Relaxed structures: Fm-3m PbTe(100) on Aea2 Si2CN4(100)

5 cells of PbTe(100) on 3 of Si2CN4(100), with [031] along [01-3]; the film is strained by −0.3% and −4.2% in the plane and +0.3% along its normal. The learned potential PET-MAD placed the film on the substrate, for up to three pairs of terminations. DFT then relaxed up to 6 Å on each side of the interface, with the rest of the substrate held and the rest of the film rigid, and the same atoms of each slab alone.

The interface (21 C, 84 N, 35 Pb, 42 Si and 35 Te atoms), relaxed in r2SCAN+rVV10:
217
Lattice="7.2527 6.9684 0 -7.2527 6.9684 0 0 0 53.76" pbc="T T F"
N -0.733 2.68 7.093
N -3.151 9.649 7.093
N 1.685 9.649 7.093
C -5.122 6.603 7.549
C -0.287 6.603 7.549
C 4.548 6.603 7.549
N -5.366 7.804 7.518
N -0.531 7.804 7.518
N 4.304 7.804 7.518
Si -2.223 2.332 7.587
N -4.987 5.424 7.58
N -0.152 5.425 7.58
N 4.683 5.424 7.58
Si -4.64 9.3 7.587
Si 0.195 9.3 7.587
Si -0.022 3.79 8.109
Si -2.439 10.758 8.109
Si 2.396 10.758 8.109
N -3.172 3.497 8.385
N 1.663 3.497 8.385
N -0.755 10.465 8.385
N -0.738 3.741 9.725
N -3.155 10.709 9.725
N 1.68 10.709 9.725
Si -2.417 4.102 9.844
Si 2.419 4.102 9.844
Si 0.001 11.07 9.844
N -2.688 5.763 10.027
N 2.147 5.763 10.027
N -0.27 12.732 10.027
C -2.635 6.93 10.326
C 2.201 6.93 10.326
C 7.036 6.93 10.326
N -0.228 1.131 10.612
N -2.646 8.1 10.612
N 2.189 8.1 10.612
Si 0.004 2.788 10.952
Si -2.413 9.756 10.952
Si 2.422 9.756 10.952
N -3.163 3.189 11.111
N 1.672 3.189 11.111
N -0.746 10.158 11.111
N -0.737 3.167 12.463
N -3.154 10.136 12.463
N 1.681 10.136 12.463
Si -2.412 2.816 12.617
Si 2.423 2.816 12.617
Si 0.005 9.784 12.617
N -5.109 8.164 13.002
N -0.274 8.164 13.002
N 4.561 8.164 13.002
C -5.077 6.968 13.143
C -0.242 6.968 13.143
C 4.593 6.968 13.143
N -5.109 5.772 13.284
N -0.274 5.772 13.284
N 4.561 5.772 13.284
Si 0.005 4.153 13.668
Si -2.412 11.121 13.668
Si 2.423 11.121 13.668
N -3.154 3.801 13.823
N 1.681 3.801 13.823
N -0.737 10.769 13.823
N -0.737 3.801 15.186
N -3.154 10.769 15.186
N 1.681 10.769 15.186
Si -2.412 4.153 15.34
Si 2.423 4.153 15.34
Si 0.005 11.121 15.34
N -2.692 5.772 15.725
N 2.144 5.772 15.725
N -0.274 12.741 15.725
C -2.66 6.968 15.866
C 2.175 6.968 15.866
C 7.01 6.968 15.866
N -0.274 1.196 16.007
N -2.692 8.164 16.007
N 2.144 8.164 16.007
Si 0.005 2.816 16.392
Si -2.412 9.784 16.392
Si 2.423 9.784 16.392
N -3.154 3.167 16.546
N 1.681 3.167 16.546
N -0.737 10.136 16.546
N -0.737 3.167 17.909
N -3.154 10.136 17.909
N 1.681 10.136 17.909
Si -2.412 2.816 18.064
Si 2.423 2.816 18.064
Si 0.005 9.784 18.064
N -5.109 8.164 18.448
N -0.274 8.164 18.448
N 4.561 8.164 18.448
C -5.077 6.968 18.59
C -0.242 6.968 18.59
C 4.593 6.968 18.59
N -5.109 5.772 18.731
N -0.274 5.772 18.731
N 4.561 5.772 18.731
Si 0.005 4.153 19.115
Si -2.412 11.121 19.115
Si 2.423 11.121 19.115
N -3.154 3.801 19.27
N 1.681 3.801 19.27
N -0.737 10.769 19.27
N -0.724 3.811 20.638
N -3.174 10.785 20.602
N 1.661 10.783 20.65
Si -2.392 4.173 20.77
Si 2.415 4.224 20.77
Si 0.009 11.256 20.766
N -0.195 12.912 20.923
N -2.642 5.827 21.061
N 2.176 5.877 21.064
C -2.529 7.003 21.236
C 2.216 7.051 21.33
C 7.062 7.091 21.291
N -2.441 8.196 21.396
N -0.246 1.267 21.648
N 2.203 8.228 21.588
Si -2.445 9.804 21.792
Si 0.04 2.92 21.915
Si 2.452 9.873 21.905
N -3.126 3.257 22.005
N 1.708 3.276 22.005
N -0.847 10.51 22.159
N -3.136 10.272 23.294
N -0.707 3.346 23.41
N 5.008 5.962 23.439
N 1.732 10.33 23.419
Si -2.39 3.007 23.569
Si 2.436 3.12 23.596
N -0.121 8.204 23.607
Si 0.114 9.875 23.633
N -4.805 6.043 23.683
C 4.869 7.141 23.681
Si -1.862 11.34 23.7
C -4.928 7.242 23.847
N 4.664 8.295 23.927
C -0.286 7.075 23.993
N -5.11 8.425 24.009
N -0.533 5.948 24.359
Si -4.637 4.516 24.452
N 1.738 4.219 24.644
Si 0.075 4.353 24.59
N -3.131 3.887 24.762
N -0.714 10.798 24.763
Te -5.182 5.017 26.934
Pb 3.787 9.349 26.893
Te -0.6 3.733 27.02
Pb 2.376 5.038 26.955
Pb 0.816 0.922 27.133
Pb -2.02 6.537 27.142
Te 5.18 6.495 27.114
Te 0.842 7.868 27.111
Pb -0.754 10.617 27.133
Te -3.566 9.204 27.166
Te 0.83 0.886 30.237
Pb 0.882 7.889 30.231
Te -2.072 6.451 30.264
Pb 5.155 6.45 30.251
Pb -3.501 9.291 30.297
Te 3.764 9.285 30.291
Te 2.27 5.073 30.387
Pb -0.577 3.705 30.507
Pb -4.975 5.028 30.5
Te -0.608 10.658 30.485
Pb 0.842 0.895 33.622
Te -0.609 3.683 33.622
Te -4.96 5.076 33.622
Pb 2.292 5.076 33.622
Pb -2.059 6.47 33.622
Te 5.193 6.47 33.622
Te 0.842 7.864 33.622
Te -3.51 9.258 33.622
Pb 3.743 9.258 33.622
Pb -0.609 10.651 33.622
Te 0.842 0.895 36.884
Pb -0.609 3.683 36.884
Pb -4.96 5.076 36.884
Te 2.292 5.076 36.884
Te -2.059 6.47 36.884
Pb 5.193 6.47 36.884
Pb 0.842 7.864 36.884
Pb -3.51 9.258 36.884
Te 3.743 9.258 36.884
Te -0.609 10.651 36.884
Pb 0.842 0.895 40.147
Te -0.609 3.683 40.147
Te -4.96 5.076 40.147
Pb 2.292 5.076 40.147
Pb -2.059 6.47 40.147
Te 5.193 6.47 40.147
Te 0.842 7.864 40.147
Te -3.51 9.258 40.147
Pb 3.743 9.258 40.147
Pb -0.609 10.651 40.147
Te 0.835 0.889 43.414
Te 2.286 5.07 43.414
Te -2.065 6.464 43.414
Te 3.737 9.252 43.414
Te -0.615 10.645 43.414
Pb -0.609 3.682 43.544
Pb -4.96 5.075 43.544
Pb 5.193 6.469 43.544
Pb 0.842 7.863 43.544
Pb -3.51 9.256 43.544
Pb 0.846 0.899 46.503
Pb 2.296 5.08 46.503
Pb -2.055 6.474 46.503
Pb 3.747 9.262 46.503
Pb -0.605 10.655 46.503
Te -0.608 3.679 46.699
Te -4.959 5.072 46.699
Te 5.194 6.466 46.699
Te 0.843 7.86 46.699
Te -3.509 9.254 46.699

The strained slab of Fm-3m PbTe(100) alone (35 Pb and 35 Te atoms), relaxed in r2SCAN+rVV10:
70
Lattice="7.2527 6.9684 0 -7.2527 6.9684 0 0 0 33.6" pbc="T T F"
Te -0.606 3.677 6.99
Te -4.959 5.069 6.991
Te 5.196 6.463 6.994
Te 0.844 7.857 6.992
Te -3.508 9.249 6.991
Pb 0.855 0.9 7.179
Pb 2.308 5.081 7.179
Pb -2.046 6.477 7.178
Pb 3.758 9.264 7.177
Pb -0.594 10.657 7.179
Pb -0.597 3.673 10.14
Pb -4.949 5.065 10.14
Pb 5.206 6.457 10.141
Pb 0.852 7.852 10.141
Pb -3.497 9.247 10.14
Te 0.848 0.88 10.266
Te 2.299 5.06 10.266
Te -2.052 6.454 10.265
Te 3.748 9.24 10.267
Te -0.602 10.633 10.266
Pb 0.852 0.888 13.533
Te -0.598 3.675 13.533
Te -4.95 5.069 13.533
Pb 2.303 5.069 13.533
Pb -2.049 6.462 13.533
Te 5.204 6.462 13.533
Te 0.852 7.856 13.533
Te -3.499 9.25 13.533
Pb 3.753 9.25 13.533
Pb -0.598 10.643 13.533
Te 0.852 0.888 16.796
Pb -0.598 3.675 16.796
Pb -4.95 5.069 16.796
Te 2.303 5.069 16.796
Te -2.049 6.462 16.796
Pb 5.204 6.462 16.796
Pb 0.852 7.856 16.796
Pb -3.499 9.25 16.796
Te 3.753 9.25 16.796
Te -0.598 10.643 16.796
Pb 0.852 0.888 20.058
Te -0.598 3.675 20.058
Te -4.95 5.069 20.058
Pb 2.303 5.069 20.058
Pb -2.049 6.462 20.058
Te 5.204 6.462 20.058
Te 0.852 7.856 20.058
Te -3.499 9.25 20.058
Pb 3.753 9.25 20.058
Pb -0.598 10.643 20.058
Te 0.846 0.882 23.325
Te 2.297 5.063 23.325
Te -2.055 6.456 23.325
Te 3.747 9.244 23.325
Te -0.604 10.637 23.325
Pb -0.598 3.674 23.455
Pb -4.95 5.068 23.455
Pb 5.204 6.461 23.455
Pb 0.852 7.855 23.455
Pb -3.499 9.249 23.455
Pb 0.856 0.892 26.415
Pb 2.307 5.073 26.415
Pb -2.045 6.466 26.415
Pb 3.757 9.254 26.415
Pb -0.594 10.648 26.415
Te -0.597 3.671 26.61
Te -4.949 5.065 26.61
Te 5.205 6.458 26.61
Te 0.853 7.852 26.61
Te -3.498 9.246 26.61
